Relaxed structures from a DFT study of W at the coincidence interface of Mo(110) with TiN(001)

They can include metastable forms and reference structures, such as a clean host or a free molecule. Learned potentials proposed many of the starting structures, and made any amorphous part.

A periodic cell (Mo69N40Ti40W), relaxed in r2SCAN with the first 32 atoms held:
150
Lattice="8.1857 0 0 1.819 10.29 0 0 0 22.2019" pbc="T T T"
N 4.09 0.006 18.455
N 6.087 2.063 18.514
N 3.911 8.24 18.514
N 8.182 0.006 18.633
Ti 6.169 0.065 18.627
Ti 4.034 2.012 18.583
Ti 6.021 4.099 18.626
Ti 3.978 6.204 18.626
Ti 5.964 8.291 18.583
Ti 3.829 10.238 18.627
N 2.019 2.012 18.674
Ti 8.172 2.114 18.725
N 4.009 4.093 18.707
N 8.087 4.115 18.713
Ti 1.993 4.153 18.685
N 1.911 6.188 18.713
N 5.989 6.21 18.707
Ti 8.005 6.15 18.685
Ti 1.826 8.189 18.725
N 7.979 8.291 18.674
Mo 4.085 3.926 20.912
Mo 5.914 6.377 20.912
Mo 2.296 1.406 21.02
Mo 7.702 8.897 21.02
Mo 7.676 1.219 21.227
Mo 5.025 1.287 21.184
Mo 6.89 3.856 21.203
Mo 3.109 6.447 21.203
Mo 4.973 9.016 21.184
Mo 2.322 9.084 21.227
Mo 1.296 3.853 21.275
Mo 8.702 6.45 21.275
Mo 4.092 0.007 1.07
Mo 3.179 2.605 1.116
Mo 5.883 2.581 1.103
Mo 5.002 5.151 1.099
Mo 4.119 7.723 1.102
Mo 6.823 7.698 1.116
Mo 1.372 0.047 1.163
Mo 0.46 2.554 1.176
Mo 2.305 5.145 1.154
Mo 7.698 5.159 1.155
Mo 9.543 7.75 1.176
Mo 8.63 10.256 1.162
Mo 2.29 1.288 3.359
Mo 4.997 1.295 3.361
Mo 7.72 1.294 3.377
Mo 1.364 3.861 3.371
Mo 4.1 3.865 3.361
Mo 6.812 3.866 3.364
Mo 3.192 6.436 3.364
Mo 5.904 6.44 3.361
Mo 8.641 6.441 3.371
Mo 2.286 9.009 3.376
Mo 5.007 9.008 3.361
Mo 7.714 9.015 3.359
Mo 1.373 0.009 5.596
Mo 4.093 0.006 5.577
Mo 6.815 0.005 5.592
Mo 0.466 2.575 5.578
Mo 3.19 2.584 5.606
Mo 5.907 2.58 5.581
Mo 7.725 5.149 5.582
Mo 2.28 5.154 5.584
Mo 5.002 5.152 5.604
Mo 4.098 7.724 5.584
Mo 6.815 7.717 5.604
Mo 9.541 7.728 5.578
Mo 2.297 1.294 7.799
Mo 7.736 1.268 7.806
Mo 1.346 3.831 7.81
Mo 4.095 3.894 7.836
Mo 6.893 3.877 7.779
Mo 3.111 6.427 7.781
Mo 5.906 6.41 7.831
Mo 8.657 6.471 7.812
Mo 2.267 9.036 7.807
Mo 7.711 9.005 7.79
Mo 5.038 1.339 7.852
Mo 4.967 8.962 7.855
W 6.395 0.141 9.968
Mo 3.752 2.02 10.035
Mo 8.355 2.423 10.005
Mo 1.629 7.882 10.001
Mo 6.28 8.276 10.033
Mo 3.595 10.156 9.966
Mo 5.73 4.024 10.076
Mo 2.205 4.509 10.09
Mo 7.8 5.784 10.088
Mo 4.275 6.264 10.078
Ti 4.093 0.005 12.048
Ti 0.006 0.005 12.104
Ti 2.002 2.082 12.122
Ti 6.093 2.061 12.124
Ti 3.914 8.243 12.12
Ti 8.006 8.216 12.122
N 2.034 0.001 12.168
N 6.158 0.01 12.16
N 4.032 2.051 12.208
N 8.154 2.076 12.197
Ti 3.997 4.13 12.206
Ti 8.102 4.114 12.193
Ti 1.903 6.187 12.191
Ti 6.008 6.168 12.204
N 1.856 8.226 12.192
N 5.975 8.251 12.202
N 1.963 4.139 12.264
N 6.04 4.098 12.252
N 3.966 6.203 12.25
N 8.042 6.161 12.265
N 4.094 0.005 14.243
Ti 2.041 0 14.275
Ti 6.145 0.013 14.265
N 8.185 0.005 14.284
Ti 4.042 2.049 14.296
N 1.998 2.063 14.313
N 6.095 2.059 14.283
Ti 8.146 2.064 14.298
Ti 6.041 4.108 14.344
Ti 3.962 6.194 14.343
Ti 1.859 8.237 14.298
N 3.91 8.242 14.281
N 8.005 8.239 14.311
Ti 5.962 8.252 14.295
Ti 1.962 4.127 14.356
N 4.001 4.121 14.354
N 8.094 4.121 14.352
N 1.91 6.18 14.351
N 6.003 6.18 14.353
Ti 8.042 6.175 14.36
N 2.041 0.007 16.444
Ti 4.09 0.006 16.44
N 6.141 0.006 16.442
N 4.045 2.061 16.449
N 5.957 8.242 16.448
Ti 8.184 0.006 16.483
Ti 1.989 2.054 16.51
Ti 6.102 2.053 16.458
N 8.142 2.059 16.483
N 1.951 4.119 16.528
Ti 3.994 4.116 16.53
N 6.05 4.122 16.496
Ti 8.101 4.111 16.51
Ti 1.9 6.191 16.51
N 3.951 6.18 16.495
Ti 6.008 6.187 16.53
N 8.05 6.184 16.528
N 1.859 8.244 16.483
Ti 3.898 8.249 16.457
Ti 8.013 8.248 16.509

A slab (Mo69N40Ti40W), relaxed in r2SCAN with the first 32 atoms held:
150
Lattice="8.1857 0 0 1.819 10.29 0 0 0 33.25" pbc="T T F"
N 4.089 0.005 12.863
N 6.086 2.062 12.922
N 3.911 8.238 12.922
N 8.182 0.005 13.041
Ti 6.168 0.064 13.035
Ti 4.034 2.011 12.991
Ti 6.02 4.098 13.034
Ti 3.977 6.202 13.034
Ti 5.963 8.289 12.991
Ti 3.829 10.236 13.035
N 2.019 2.01 13.082
Ti 8.172 2.113 13.133
N 4.009 4.092 13.115
N 8.086 4.113 13.121
Ti 1.993 4.152 13.093
Ti 8.005 6.148 13.093
N 1.911 6.187 13.121
N 5.988 6.208 13.115
Ti 1.825 8.187 13.133
N 7.979 8.29 13.082
Mo 4.084 3.924 15.32
Mo 5.913 6.376 15.32
Mo 2.296 1.404 15.428
Mo 7.701 8.896 15.428
Mo 7.676 1.217 15.636
Mo 5.024 1.285 15.592
Mo 6.889 3.854 15.612
Mo 3.108 6.446 15.612
Mo 4.973 9.015 15.592
Mo 2.321 9.083 15.636
Mo 1.295 3.851 15.683
Mo 8.702 6.449 15.683
N 2.042 0.005 6.499
N 6.136 0.005 6.499
N 4.043 2.067 6.505
N 8.138 2.067 6.509
N 1.952 4.123 6.532
N 6.045 4.124 6.524
N 3.952 6.176 6.524
N 8.045 6.177 6.532
N 1.859 8.233 6.509
N 5.954 8.233 6.505
Ti 4.089 0.005 6.67
Ti 8.182 0.005 6.69
Ti 1.997 2.068 6.703
Ti 6.091 2.07 6.686
Ti 3.998 4.125 6.713
Ti 8.091 4.125 6.714
Ti 1.906 6.175 6.714
Ti 5.999 6.176 6.713
Ti 3.906 8.231 6.686
Ti 8 8.232 6.703
Ti 2.038 0.005 8.714
N 4.089 0.005 8.677
Ti 6.14 0.005 8.714
N 8.182 0.005 8.716
N 1.997 2.065 8.735
Ti 4.042 2.066 8.722
N 6.092 2.065 8.701
Ti 8.14 2.064 8.722
Ti 1.952 4.121 8.746
Ti 6.044 4.125 8.739
N 8.092 4.122 8.747
N 1.906 6.178 8.747
Ti 3.953 6.175 8.739
Ti 8.045 6.179 8.746
Ti 1.857 8.236 8.722
N 3.905 8.235 8.701
Ti 5.955 8.234 8.722
N 8.001 8.235 8.735
N 3.998 4.122 8.752
N 6 6.178 8.752
Ti 4.089 0.005 10.83
Ti 6.102 2.06 10.843
Ti 3.895 8.24 10.843
N 2.038 0.005 10.872
N 6.14 0.005 10.872
Ti 8.182 0.005 10.861
Ti 1.989 2.057 10.879
N 4.042 2.064 10.872
N 8.141 2.062 10.905
N 1.95 4.12 10.932
Ti 3.994 4.117 10.909
N 6.047 4.125 10.903
Ti 8.098 4.114 10.885
Ti 1.9 6.187 10.885
N 3.951 6.176 10.903
Ti 6.003 6.183 10.909
N 8.047 6.18 10.932
N 1.856 8.238 10.904
N 5.956 8.236 10.872
Ti 8.008 8.243 10.879
Mo 4.089 0.005 17.677
Mo 3.176 2.6 17.727
Mo 5.879 2.58 17.711
Mo 4.998 5.15 17.711
Mo 4.118 7.721 17.712
Mo 6.82 7.701 17.727
Mo 1.367 0.045 17.779
Mo 0.46 2.552 17.789
Mo 2.304 5.144 17.767
Mo 7.693 5.157 17.767
Mo 9.538 7.749 17.789
Mo 8.631 10.255 17.778
Mo 2.294 1.281 19.977
Mo 4.994 1.295 19.977
Mo 7.707 1.29 19.986
Mo 1.356 3.858 19.976
Mo 4.101 3.86 19.97
Mo 6.817 3.866 19.973
Mo 3.18 6.435 19.973
Mo 5.896 6.441 19.971
Mo 8.64 6.445 19.975
Mo 2.291 9.01 19.987
Mo 5.003 9.006 19.979
Mo 7.703 9.02 19.976
Mo 1.357 0.013 22.21
Mo 4.091 0.007 22.249
Mo 6.824 0.001 22.209
Mo 0.462 2.578 22.198
Mo 3.175 2.587 22.209
Mo 5.885 2.557 22.209
Mo 7.717 5.141 22.187
Mo 2.276 5.163 22.182
Mo 4.998 5.152 22.195
Mo 4.115 7.745 22.213
Mo 6.822 7.719 22.211
Mo 9.536 7.725 22.198
Mo 2.283 1.276 24.447
Mo 7.694 1.314 24.429
Mo 1.338 3.871 24.419
Mo 4.102 3.856 24.43
Mo 6.826 3.873 24.382
Mo 3.168 6.427 24.382
W 5.889 6.442 24.448
Mo 8.657 6.44 24.419
Mo 2.305 8.99 24.428
Mo 4.992 1.313 24.471
Mo 5.006 8.989 24.478
Mo 7.713 9.03 24.451
Mo 3.054 2.592 26.503
Mo 8.616 2.627 26.512
Mo 1.392 7.694 26.519
Mo 6.953 7.741 26.519
Mo 1.178 0.109 26.573
Mo 2.336 5.104 26.56
Mo 7.669 5.227 26.564
Mo 8.844 10.196 26.581
Mo 5.407 4.055 26.741
Mo 4.575 6.326 26.761

A slab (Mo69N40Ti40W), relaxed in r2SCAN with the first 32 atoms held:
150
Lattice="8.1857 0 0 1.819 10.29 0 0 0 33.25" pbc="T T F"
N 4.089 0.005 12.863
N 6.086 2.062 12.922
N 3.911 8.238 12.922
N 8.182 0.005 13.041
Ti 6.168 0.064 13.035
Ti 4.034 2.011 12.991
Ti 6.02 4.098 13.034
Ti 3.977 6.202 13.034
Ti 5.963 8.289 12.991
Ti 3.829 10.236 13.035
N 2.019 2.01 13.082
Ti 8.172 2.113 13.133
N 4.009 4.092 13.115
N 8.086 4.113 13.121
Ti 1.993 4.152 13.093
Ti 8.005 6.148 13.093
N 1.911 6.187 13.121
N 5.988 6.208 13.115
Ti 1.825 8.187 13.133
N 7.979 8.29 13.082
Mo 4.084 3.924 15.32
Mo 5.913 6.376 15.32
Mo 2.296 1.404 15.428
Mo 7.701 8.896 15.428
Mo 7.676 1.217 15.636
Mo 5.024 1.285 15.592
Mo 6.889 3.854 15.612
Mo 3.108 6.446 15.612
Mo 4.973 9.015 15.592
Mo 2.321 9.083 15.636
Mo 1.295 3.851 15.683
Mo 8.702 6.449 15.683
N 2.042 0.005 6.499
N 6.136 0.005 6.499
N 4.043 2.067 6.505
N 8.138 2.067 6.509
N 1.952 4.123 6.532
N 6.045 4.124 6.524
N 3.952 6.176 6.524
N 8.045 6.177 6.532
N 1.859 8.233 6.509
N 5.954 8.233 6.505
Ti 4.089 0.005 6.67
Ti 8.182 0.005 6.69
Ti 1.997 2.068 6.703
Ti 6.091 2.069 6.686
Ti 3.998 4.125 6.713
Ti 8.091 4.125 6.714
Ti 1.906 6.175 6.714
Ti 5.999 6.176 6.713
Ti 3.906 8.23 6.686
Ti 8 8.232 6.703
Ti 2.038 0.005 8.714
N 4.089 0.005 8.677
Ti 6.14 0.005 8.714
N 8.182 0.005 8.716
N 1.997 2.065 8.735
Ti 4.042 2.066 8.722
N 6.092 2.065 8.701
Ti 8.14 2.064 8.722
Ti 1.952 4.121 8.746
Ti 6.044 4.125 8.739
N 8.092 4.122 8.747
N 1.906 6.178 8.747
Ti 3.953 6.175 8.739
Ti 8.045 6.179 8.746
Ti 1.857 8.236 8.722
N 3.905 8.235 8.701
Ti 5.955 8.234 8.722
N 8.001 8.235 8.735
N 3.998 4.122 8.752
N 6 6.178 8.752
Ti 4.089 0.005 10.83
Ti 6.102 2.06 10.843
Ti 3.895 8.24 10.843
N 2.038 0.005 10.872
N 6.14 0.005 10.872
Ti 8.182 0.005 10.861
Ti 1.989 2.057 10.879
N 4.042 2.064 10.872
N 8.141 2.062 10.905
N 1.95 4.12 10.932
Ti 3.994 4.117 10.909
N 6.047 4.125 10.903
Ti 8.098 4.113 10.885
Ti 1.9 6.186 10.885
N 3.951 6.176 10.903
Ti 6.003 6.183 10.909
N 8.047 6.18 10.932
N 1.856 8.238 10.904
N 5.956 8.236 10.872
Ti 8.008 8.243 10.879
Mo 4.093 0.004 17.677
Mo 3.18 2.598 17.727
Mo 5.883 2.579 17.712
Mo 5.002 5.149 17.711
Mo 4.122 7.72 17.711
Mo 6.824 7.7 17.727
Mo 1.371 0.043 17.778
Mo 0.464 2.55 17.789
Mo 2.307 5.143 17.767
Mo 7.697 5.156 17.768
Mo 9.541 7.748 17.789
Mo 8.634 10.255 17.779
Mo 2.302 1.278 19.977
Mo 5.002 1.292 19.978
Mo 7.715 1.288 19.985
Mo 1.365 3.855 19.975
Mo 4.109 3.858 19.972
Mo 6.824 3.863 19.973
Mo 3.188 6.433 19.973
Mo 5.903 6.438 19.972
Mo 8.648 6.441 19.976
Mo 2.298 9.008 19.987
Mo 5.01 9.003 19.978
Mo 7.711 9.017 19.976
Mo 1.367 0.007 22.209
Mo 0.473 2.573 22.2
Mo 3.186 2.582 22.21
Mo 5.894 2.554 22.21
Mo 5.009 5.148 22.196
Mo 7.73 5.134 22.184
Mo 2.288 5.158 22.185
Mo 4.124 7.74 22.212
Mo 6.832 7.712 22.21
Mo 9.546 7.719 22.2
Mo 8.654 10.287 22.208
Mo 4.101 0 22.251
Mo 2.296 1.267 24.447
Mo 7.703 1.309 24.43
Mo 1.351 3.86 24.419
Mo 4.117 3.854 24.436
Mo 6.837 3.87 24.382
Mo 3.184 6.42 24.385
Mo 5.905 6.441 24.441
Mo 8.669 6.428 24.419
Mo 2.316 8.985 24.429
W 7.732 9.022 24.446
Mo 5.005 1.308 24.473
Mo 5.023 8.983 24.476
Mo 3.062 2.571 26.506
Mo 8.624 2.605 26.514
Mo 1.393 7.683 26.519
Mo 6.971 7.708 26.533
Mo 1.18 0.101 26.575
Mo 2.346 5.082 26.562
Mo 7.679 5.203 26.561
Mo 8.84 10.182 26.584
Mo 5.423 4.005 26.748
Mo 4.599 6.276 26.749

A slab (Mo70N40Ti40W), relaxed in r2SCAN with the first 32 atoms held:
151
Lattice="8.1857 0 0 1.819 10.29 0 0 0 33.25" pbc="T T F"
N 4.089 0.005 12.863
N 6.086 2.062 12.922
N 3.911 8.238 12.922
N 8.182 0.005 13.041
Ti 6.168 0.064 13.035
Ti 4.034 2.011 12.991
Ti 6.02 4.098 13.034
Ti 3.977 6.202 13.034
Ti 5.963 8.289 12.991
Ti 3.829 10.236 13.035
N 2.019 2.01 13.082
Ti 8.172 2.113 13.133
N 4.009 4.092 13.115
N 8.086 4.113 13.121
Ti 1.993 4.152 13.093
Ti 8.005 6.148 13.093
N 1.911 6.187 13.121
N 5.988 6.208 13.115
Ti 1.825 8.187 13.133
N 7.979 8.29 13.082
Mo 4.084 3.924 15.32
Mo 5.913 6.376 15.32
Mo 2.296 1.404 15.428
Mo 7.701 8.896 15.428
Mo 7.676 1.217 15.636
Mo 5.024 1.285 15.592
Mo 6.889 3.854 15.612
Mo 3.108 6.446 15.612
Mo 4.973 9.015 15.592
Mo 2.321 9.083 15.636
Mo 1.295 3.851 15.683
Mo 8.702 6.449 15.683
W 3.958 6.15 4.797
N 2.044 0 6.488
N 6.135 0.002 6.507
N 4.043 2.067 6.494
N 8.14 2.066 6.518
Ti 4.002 4.123 6.518
Ti 1.911 6.173 6.538
Ti 5.993 6.17 6.522
N 8.046 6.174 6.51
Ti 3.902 8.237 6.54
N 1.93 4.097 6.595
N 6.071 4.096 6.594
N 1.835 8.258 6.564
N 5.976 8.256 6.559
Ti 4.093 0.007 6.677
Ti 8.179 0.011 6.699
Ti 1.994 2.06 6.711
Ti 6.094 2.058 6.695
Ti 8.091 4.111 6.727
N 3.955 6.176 6.744
Ti 8.002 8.241 6.714
N 4.09 0.003 8.678
Ti 6.136 0.003 8.722
N 8.182 0 8.716
N 1.996 2.068 8.734
Ti 4.038 2.073 8.726
N 6.092 2.067 8.702
Ti 8.142 2.064 8.731
Ti 1.966 4.132 8.748
N 3.998 4.12 8.728
Ti 6.029 4.139 8.746
N 8.091 4.12 8.743
N 1.903 6.176 8.717
Ti 3.954 6.173 8.688
N 6.001 6.177 8.722
Ti 1.87 8.217 8.726
N 3.906 8.235 8.68
Ti 5.945 8.22 8.72
N 8 8.233 8.732
Ti 3.863 10.289 8.72
Ti 8.043 6.178 8.759
Ti 4.089 0.002 10.821
Ti 6.099 2.062 10.835
N 2.039 -0.001 10.871
N 6.14 0.004 10.875
Ti 8.183 0 10.853
Ti 1.991 2.058 10.86
N 4.041 2.069 10.869
N 8.141 2.062 10.908
N 1.952 4.119 10.935
N 6.043 4.125 10.907
Ti 8.096 4.118 10.861
Ti 1.899 6.187 10.917
N 3.949 6.176 10.885
Ti 6.003 6.182 10.949
N 8.047 6.179 10.929
N 1.858 8.236 10.909
Ti 3.894 8.239 10.866
N 5.952 8.233 10.874
Ti 8.008 8.236 10.855
Ti 3.992 4.121 10.957
Mo 4.09 0.004 17.675
Mo 3.178 2.598 17.726
Mo 5.88 2.579 17.711
Mo 4.999 5.149 17.71
Mo 4.119 7.719 17.71
Mo 6.821 7.699 17.726
Mo 1.367 0.044 17.778
Mo 0.461 2.55 17.788
Mo 2.306 5.143 17.766
Mo 7.694 5.156 17.765
Mo 9.539 7.748 17.788
Mo 8.631 10.254 17.777
Mo 2.296 1.279 19.976
Mo 4.996 1.292 19.977
Mo 7.709 1.288 19.985
Mo 1.359 3.855 19.974
Mo 4.104 3.857 19.971
Mo 6.819 3.863 19.972
Mo 3.182 6.433 19.972
Mo 5.898 6.438 19.971
Mo 8.642 6.441 19.974
Mo 2.292 9.009 19.986
Mo 5.005 9.004 19.977
Mo 7.705 9.018 19.976
Mo 1.358 0.007 22.209
Mo 4.092 0.003 22.249
Mo 0.465 2.574 22.198
Mo 3.178 2.582 22.209
Mo 5.886 2.554 22.21
Mo 5.001 5.147 22.194
Mo 7.721 5.136 22.183
Mo 2.281 5.159 22.183
Mo 4.116 7.741 22.21
Mo 6.825 7.713 22.209
Mo 9.538 7.72 22.198
Mo 8.644 10.287 22.209
Mo 2.285 1.269 24.447
Mo 7.695 1.31 24.428
Mo 1.342 3.863 24.418
Mo 4.108 3.853 24.436
Mo 6.828 3.873 24.382
Mo 3.175 6.422 24.382
Mo 5.895 6.441 24.436
Mo 8.661 6.431 24.417
Mo 2.308 8.983 24.428
Mo 7.718 9.025 24.447
Mo 4.994 1.31 24.473
Mo 5.009 8.984 24.473
Mo 3.047 2.573 26.508
Mo 8.611 2.612 26.514
Mo 1.39 7.681 26.514
Mo 6.956 7.72 26.508
Mo 1.168 0.105 26.577
Mo 2.335 5.085 26.559
Mo 7.667 5.207 26.559
Mo 8.835 10.189 26.577
Mo 5.412 4.01 26.748
Mo 4.592 6.28 26.748

A slab (Mo69N40Ti40W), relaxed in r2SCAN with the first 32 atoms held:
150
Lattice="8.1857 0 0 1.819 10.29 0 0 0 33.25" pbc="T T F"
N 4.089 0.005 12.863
N 6.086 2.062 12.922
N 3.911 8.238 12.922
N 8.182 0.005 13.041
Ti 6.168 0.064 13.035
Ti 4.034 2.011 12.991
Ti 6.02 4.098 13.034
Ti 3.977 6.202 13.034
Ti 5.963 8.289 12.991
Ti 3.829 10.236 13.035
N 2.019 2.01 13.082
Ti 8.172 2.113 13.133
N 4.009 4.092 13.115
N 8.086 4.113 13.121
Ti 1.993 4.152 13.093
Ti 8.005 6.148 13.093
N 1.911 6.187 13.121
N 5.988 6.208 13.115
Ti 1.825 8.187 13.133
N 7.979 8.29 13.082
Mo 4.084 3.924 15.32
Mo 5.913 6.376 15.32
Mo 2.296 1.404 15.428
Mo 7.701 8.896 15.428
Mo 7.676 1.217 15.636
Mo 5.024 1.285 15.592
Mo 6.889 3.854 15.612
Mo 3.108 6.446 15.612
Mo 4.973 9.015 15.592
Mo 2.321 9.083 15.636
Mo 1.295 3.851 15.683
Mo 8.702 6.449 15.683
N 2.042 0.005 6.498
N 6.136 0.005 6.498
N 4.044 2.067 6.505
N 8.138 2.067 6.509
N 1.952 4.123 6.532
N 6.045 4.124 6.524
N 3.952 6.176 6.524
N 8.045 6.177 6.532
N 1.859 8.233 6.509
N 5.954 8.233 6.505
Ti 4.089 0.005 6.669
Ti 8.182 0.005 6.69
Ti 1.997 2.068 6.703
Ti 6.091 2.069 6.685
Ti 3.998 4.125 6.712
Ti 8.091 4.125 6.714
Ti 1.906 6.175 6.714
Ti 5.999 6.176 6.712
Ti 3.906 8.231 6.685
Ti 8 8.232 6.703
Ti 2.038 0.005 8.713
N 4.089 0.005 8.677
Ti 6.14 0.005 8.713
N 8.182 0.005 8.716
N 1.997 2.065 8.735
Ti 4.042 2.066 8.722
N 6.092 2.065 8.701
Ti 8.14 2.064 8.722
Ti 1.952 4.121 8.746
Ti 6.045 4.125 8.739
N 8.092 4.122 8.747
N 1.906 6.178 8.747
Ti 3.953 6.175 8.739
Ti 8.045 6.179 8.746
Ti 1.857 8.236 8.722
N 3.906 8.235 8.701
Ti 5.956 8.234 8.722
N 8.001 8.235 8.735
N 3.998 4.122 8.751
N 6 6.178 8.752
Ti 4.089 0.005 10.83
Ti 6.102 2.06 10.843
Ti 3.895 8.24 10.843
N 2.038 0.005 10.872
N 6.14 0.005 10.872
Ti 8.182 0.005 10.861
Ti 1.989 2.057 10.879
N 4.042 2.064 10.872
N 8.141 2.062 10.905
N 1.951 4.12 10.932
Ti 3.994 4.117 10.908
N 6.047 4.125 10.903
Ti 8.098 4.114 10.885
Ti 1.9 6.187 10.885
N 3.951 6.176 10.903
Ti 6.003 6.183 10.909
N 8.047 6.18 10.932
N 1.856 8.238 10.904
N 5.956 8.236 10.872
Ti 8.008 8.243 10.88
Mo 4.092 0.003 17.674
Mo 3.18 2.602 17.725
Mo 5.883 2.58 17.714
Mo 5 5.149 17.711
Mo 4.119 7.717 17.711
Mo 6.823 7.696 17.732
Mo 1.369 0.044 17.779
Mo 0.462 2.551 17.788
Mo 2.303 5.143 17.77
Mo 7.697 5.157 17.77
Mo 9.54 7.748 17.787
Mo 8.634 10.253 17.775
Mo 2.297 1.283 19.97
Mo 5.002 1.291 19.968
Mo 7.713 1.293 19.983
Mo 1.364 3.857 19.975
Mo 4.101 3.862 19.971
Mo 6.819 3.867 19.966
Mo 3.186 6.435 19.975
Mo 5.899 6.443 19.973
Mo 8.649 6.433 19.986
Mo 2.293 9.005 19.986
Mo 5.007 9.005 19.978
Mo 7.711 9.01 19.975
Mo 1.354 0.008 22.201
Mo 0.462 2.578 22.192
Mo 3.182 2.572 22.203
Mo 5.898 2.562 22.198
Mo 7.73 5.148 22.192
Mo 2.296 5.162 22.207
Mo 5.009 5.154 22.202
Mo 1.367 7.726 22.212
Mo 4.11 7.735 22.234
Mo 6.835 7.713 22.2
Mo 5.902 10.28 22.23
Mo 8.64 10.287 22.206
Mo 2.296 1.277 24.448
Mo 4.997 1.279 24.45
Mo 7.721 1.298 24.404
Mo 1.374 3.863 24.431
Mo 4.097 3.863 24.438
Mo 6.823 3.863 24.42
Mo 5.901 6.447 24.449
Mo 8.661 6.431 24.409
Mo 2.293 8.999 24.446
Mo 5.005 9.006 24.411
Mo 7.72 9.018 24.441
Mo 3.196 6.439 24.46
Mo 3.201 2.605 26.525
W 5.94 2.64 26.505
Mo 2.265 5.076 26.519
Mo 5.012 5.112 26.535
Mo 6.918 0.005 26.57
Mo 1.151 0.136 26.585
Mo 0.478 2.535 26.571
Mo 7.702 5.183 26.576
Mo 7.042 7.579 26.592
Mo 9.446 7.732 26.569

A slab (Mo69N40Ti40W), relaxed in r2SCAN with the first 32 atoms held:
150
Lattice="8.1857 0 0 1.819 10.29 0 0 0 33.25" pbc="T T F"
N 4.089 0.005 12.863
N 6.086 2.062 12.922
N 3.911 8.238 12.922
N 8.182 0.005 13.041
Ti 6.168 0.064 13.035
Ti 4.034 2.011 12.991
Ti 6.02 4.098 13.034
Ti 3.977 6.202 13.034
Ti 5.963 8.289 12.991
Ti 3.829 10.236 13.035
N 2.019 2.01 13.082
Ti 8.172 2.113 13.133
N 4.009 4.092 13.115
N 8.086 4.113 13.121
Ti 1.993 4.152 13.093
Ti 8.005 6.148 13.093
N 1.911 6.187 13.121
N 5.988 6.208 13.115
Ti 1.825 8.187 13.133
N 7.979 8.29 13.082
Mo 4.084 3.924 15.32
Mo 5.913 6.376 15.32
Mo 2.296 1.404 15.428
Mo 7.701 8.896 15.428
Mo 7.676 1.217 15.636
Mo 5.024 1.285 15.592
Mo 6.889 3.854 15.612
Mo 3.108 6.446 15.612
Mo 4.973 9.015 15.592
Mo 2.321 9.083 15.636
Mo 1.295 3.851 15.683
Mo 8.702 6.449 15.683
N 2.042 0.005 6.499
N 6.136 0.005 6.499
N 4.043 2.067 6.505
N 8.138 2.067 6.509
N 1.952 4.123 6.532
N 6.045 4.124 6.524
N 3.952 6.176 6.524
N 8.045 6.177 6.532
N 1.859 8.233 6.509
N 5.954 8.233 6.505
Ti 4.089 0.005 6.67
Ti 8.182 0.005 6.69
Ti 1.997 2.068 6.703
Ti 6.091 2.07 6.686
Ti 3.998 4.125 6.713
Ti 8.091 4.125 6.714
Ti 1.906 6.175 6.714
Ti 5.999 6.176 6.713
Ti 3.906 8.23 6.686
Ti 8 8.232 6.703
Ti 2.038 0.005 8.714
N 4.089 0.005 8.677
Ti 6.14 0.005 8.714
N 8.182 0.005 8.716
N 1.997 2.065 8.735
Ti 4.042 2.066 8.722
N 6.092 2.065 8.701
Ti 8.14 2.064 8.722
Ti 1.952 4.121 8.746
Ti 6.044 4.125 8.739
N 8.092 4.122 8.747
N 1.906 6.178 8.747
Ti 3.953 6.175 8.739
Ti 8.045 6.179 8.746
Ti 1.857 8.236 8.722
N 3.905 8.235 8.701
Ti 5.955 8.234 8.722
N 8.001 8.235 8.736
N 3.998 4.122 8.752
N 6 6.178 8.752
Ti 4.089 0.005 10.83
Ti 6.102 2.06 10.843
Ti 3.895 8.24 10.843
N 2.038 0.005 10.872
N 6.14 0.005 10.872
Ti 8.182 0.005 10.861
Ti 1.989 2.057 10.879
N 4.042 2.064 10.872
N 8.141 2.062 10.905
N 1.951 4.12 10.932
Ti 3.994 4.117 10.909
N 6.047 4.125 10.903
Ti 8.098 4.113 10.885
Ti 1.9 6.186 10.885
N 3.951 6.176 10.903
Ti 6.003 6.183 10.909
N 8.047 6.18 10.932
N 1.856 8.238 10.904
N 5.956 8.236 10.872
Ti 8.008 8.243 10.879
Mo 4.089 0.004 17.677
Mo 3.177 2.599 17.727
Mo 5.879 2.579 17.711
Mo 4.998 5.15 17.711
Mo 4.118 7.719 17.712
Mo 6.82 7.7 17.727
Mo 1.367 0.044 17.778
Mo 0.46 2.551 17.789
Mo 2.303 5.142 17.767
Mo 7.693 5.156 17.767
Mo 9.537 7.749 17.789
Mo 8.63 10.255 17.779
Mo 2.294 1.28 19.978
Mo 4.994 1.293 19.979
Mo 7.707 1.289 19.986
Mo 1.356 3.856 19.976
Mo 4.101 3.859 19.972
Mo 6.816 3.863 19.972
Mo 3.18 6.434 19.973
Mo 5.896 6.44 19.972
Mo 8.64 6.443 19.974
Mo 2.291 9.01 19.985
Mo 5.003 9.005 19.979
Mo 7.703 9.019 19.977
Mo 1.356 0.009 22.21
Mo 6.823 0 22.209
Mo 0.461 2.575 22.199
Mo 3.175 2.584 22.21
Mo 5.884 2.556 22.211
Mo 4.998 5.149 22.195
Mo 7.719 5.138 22.184
Mo 2.278 5.162 22.185
Mo 4.115 7.744 22.21
Mo 6.823 7.714 22.211
Mo 9.537 7.724 22.197
Mo 4.089 0.005 22.252
Mo 2.282 1.27 24.449
Mo 7.692 1.313 24.429
Mo 1.34 3.862 24.418
Mo 4.106 3.853 24.438
Mo 6.825 3.875 24.387
Mo 3.175 6.425 24.383
Mo 5.888 6.442 24.437
W 8.654 6.433 24.416
Mo 2.305 8.984 24.431
Mo 7.717 9.027 24.449
Mo 4.991 1.313 24.472
Mo 5.005 8.986 24.476
Mo 3.044 2.578 26.512
Mo 8.611 2.612 26.517
Mo 1.391 7.691 26.525
Mo 6.956 7.721 26.511
Mo 1.167 0.113 26.579
Mo 2.33 5.094 26.556
Mo 7.667 5.209 26.565
Mo 8.83 10.188 26.579
Mo 5.398 4.023 26.754
Mo 4.586 6.29 26.755
